Relaxed structures: P21/c TlAsS2(001) on P-4m2 AlInAs2(001) [zincblende (100)]

1 cell of TlAsS2(001) on 4 of AlInAs2(001), with [100] along [110]; the film is strained by +3.1% and −4.2% in the plane and +1.4% along its normal. The learned potential PET-MAD placed the film on the substrate, for up to three pairs of terminations. DFT then relaxed up to 6 Å on each side of the interface, with the rest of the substrate held and the rest of the film rigid, and the same atoms of each slab alone.

The interface (16 Al, 48 As, 16 In, 32 S and 16 Tl atoms), relaxed in r2SCAN+rVV10:
128
Lattice="4.1398 4.1398 0 -8.2796 8.2796 0 0 0 60.48" pbc="T T F"
In -0.003 0.006 7.247
In -4.143 4.146 7.247
As 0 2.473 7.446
As 0.002 5.818 7.447
As -4.14 6.612 7.446
As -4.138 9.958 7.447
Al -2.069 6.206 8.874
Al 2.068 6.207 8.876
Al -6.209 10.346 8.874
Al -2.072 10.347 8.876
As -2.086 4.137 10.249
As 2.087 4.136 10.248
As -6.225 8.277 10.249
As -2.053 8.275 10.248
In 0 0 11.845
In -4.14 4.14 11.845
In 0 4.14 11.845
In -4.14 8.28 11.845
As 0 2.07 13.446
As -4.14 6.21 13.446
As 0 6.21 13.446
As -4.14 10.35 13.446
Al -2.07 2.07 14.795
Al 2.07 2.07 14.795
Al -6.21 6.21 14.795
Al -2.07 6.21 14.795
As -2.07 4.14 16.143
As 2.07 4.14 16.143
As -6.21 8.28 16.143
As -2.07 8.28 16.143
In 0 0 17.744
In -4.14 4.14 17.744
In 0 4.14 17.744
In -4.14 8.28 17.744
As 0 2.07 19.345
As -4.14 6.21 19.345
As 0 6.21 19.345
As -4.14 10.35 19.345
Al -2.07 2.07 20.693
Al 2.07 2.07 20.693
Al -6.21 6.21 20.693
Al -2.07 6.21 20.693
As -2.07 4.14 22.041
As 2.07 4.14 22.041
As -6.21 8.28 22.041
As -2.07 8.28 22.041
In 0 0 23.642
In -4.14 4.14 23.642
In 0 4.14 23.642
In -4.14 8.28 23.642
As -4.176 6.225 25.216
As -0.011 6.189 25.24
As -4.134 10.348 25.241
As 0.035 2.08 25.256
Al -2.125 6.241 26.558
Al 2.081 6.191 26.576
Al -6.217 6.282 26.612
Al -6.163 10.318 26.647
As -1.765 8.306 27.929
As -2.486 4.134 27.958
As 2.471 4.154 28.072
As -6.546 8.292 28.096
In -0.006 4.141 28.26
In -4.132 8.315 28.861
Tl -0.97 6.617 30.432
Tl -1.115 2.28 30.856
S -3.235 4.59 31.307
S -3.548 8.445 31.427
As -2.198 10.253 31.367
S -3.679 11.955 31.82
S 1.124 4.296 31.874
As -5.678 10.763 32.019
As -3.652 4.534 33.433
S -5.58 5.911 33.546
S -0.689 6.663 33.693
S -1.294 2.278 33.934
As 1.057 5.161 34.05
S -5.717 10.414 34.181
Tl -3.773 8.257 34.587
Tl -7.729 8.421 35.083
Tl -1.395 4.302 36.361
Tl -1.206 8.649 36.946
S 0.772 6.391 37.233
As 2.289 3.39 37.379
S 0.487 2.163 37.551
S -4.225 10.2 37.749
S -3.511 6.794 37.949
As -5.365 8.211 38.12
As 0.837 6.122 39.398
S 2.25 4.283 39.551
S -1.171 5.016 39.755
S -1.408 8.561 39.965
As -2.651 6.765 40.125
S -5.675 8.279 40.277
Tl 0.365 2.011 40.561
Tl -3.556 10.452 41.152
Tl -3.471 4.321 42.401
Tl 0.899 4.509 42.991
S -1.355 6.502 43.28
As -4.369 8.008 43.433
S -5.618 6.219 43.586
S -5.846 9.767 43.792
S -0.983 2.228 43.995
As -7.851 8.664 44.163
As -1.64 6.567 45.441
S -3.498 7.977 45.603
S -2.775 4.574 45.805
S 0.79 4.334 45.999
As -1.012 3.108 46.17
S -7.775 8.377 46.328
Tl -5.799 6.118 46.602
Tl -5.612 10.472 47.194
Tl 0.697 6.304 48.489
Tl -3.31 6.388 49.045
S -1.257 4.242 49.384
As 0.273 1.316 49.581
S 2.619 4.2 49.691
S -6.241 8.085 49.977
S -1.534 8.729 49.971
As -3.297 10.247 50.183
As -1.33 3.966 51.548
S 0.191 2.177 51.739
S 0.84 6.889 51.753
S -3.475 6.218 52.091
As -0.649 8.599 52.147
S -3.63 10.212 52.344
Tl 2.454 4.037 52.745
Tl -5.477 8.04 53.199

The strained slab of P21/c TlAsS2(001) alone (16 As, 32 S and 16 Tl atoms), relaxed in r2SCAN+rVV10:
64
Lattice="4.1398 4.1398 0 -8.2796 8.2796 0 0 0 35.84" pbc="T T F"
Tl -1.44 6.664 6.552
Tl -1.105 2.399 7.049
S -3.271 4.477 7.367
As -2.183 10.221 7.534
S -3.494 8.462 7.618
S -7.8 7.808 7.929
S 1.14 4.258 7.967
As -5.637 10.722 8.165
As -3.633 4.468 9.513
S -5.429 5.957 9.702
S -0.701 6.61 9.732
S -1.282 2.246 10.01
As 1.066 5.119 10.118
S -5.684 10.417 10.324
Tl -3.644 8.284 10.665
Tl -7.673 8.391 11.212
Tl -1.333 4.231 12.501
Tl -1.143 8.578 13.086
S 0.835 6.32 13.373
As 2.352 3.319 13.519
S 0.55 2.093 13.691
S -4.162 10.129 13.889
S -3.449 6.723 14.089
As -5.302 8.14 14.26
As 0.9 6.051 15.538
S 2.312 4.213 15.691
S -1.109 4.946 15.896
S -1.345 8.49 16.105
As -2.588 6.694 16.265
S -5.612 8.208 16.417
Tl 0.427 1.94 16.701
Tl -3.493 10.382 17.292
Tl -3.408 4.251 18.541
Tl 0.961 4.438 19.131
S -1.293 6.431 19.42
As -4.306 7.938 19.574
S -5.556 6.148 19.726
S -5.783 9.697 19.933
S -0.92 2.157 20.135
As -7.788 8.593 20.304
As -1.577 6.496 21.581
S -3.435 7.906 21.743
S -2.713 4.503 21.945
S 0.852 4.264 22.139
As -0.95 3.038 22.31
S -7.713 8.307 22.468
Tl -5.736 6.047 22.742
Tl -5.549 10.401 23.334
Tl 0.759 6.234 24.629
Tl -3.248 6.317 25.186
S -1.194 4.172 25.524
As 0.335 1.245 25.721
S 2.682 4.13 25.831
S -6.178 8.014 26.117
S -1.471 8.659 26.111
As -3.235 10.176 26.323
As -1.267 3.895 27.688
S 0.253 2.106 27.879
S 0.903 6.818 27.893
S -3.413 6.147 28.231
As -0.586 8.528 28.287
S -3.567 10.141 28.484
Tl 2.517 3.966 28.885
Tl -5.414 7.969 29.34
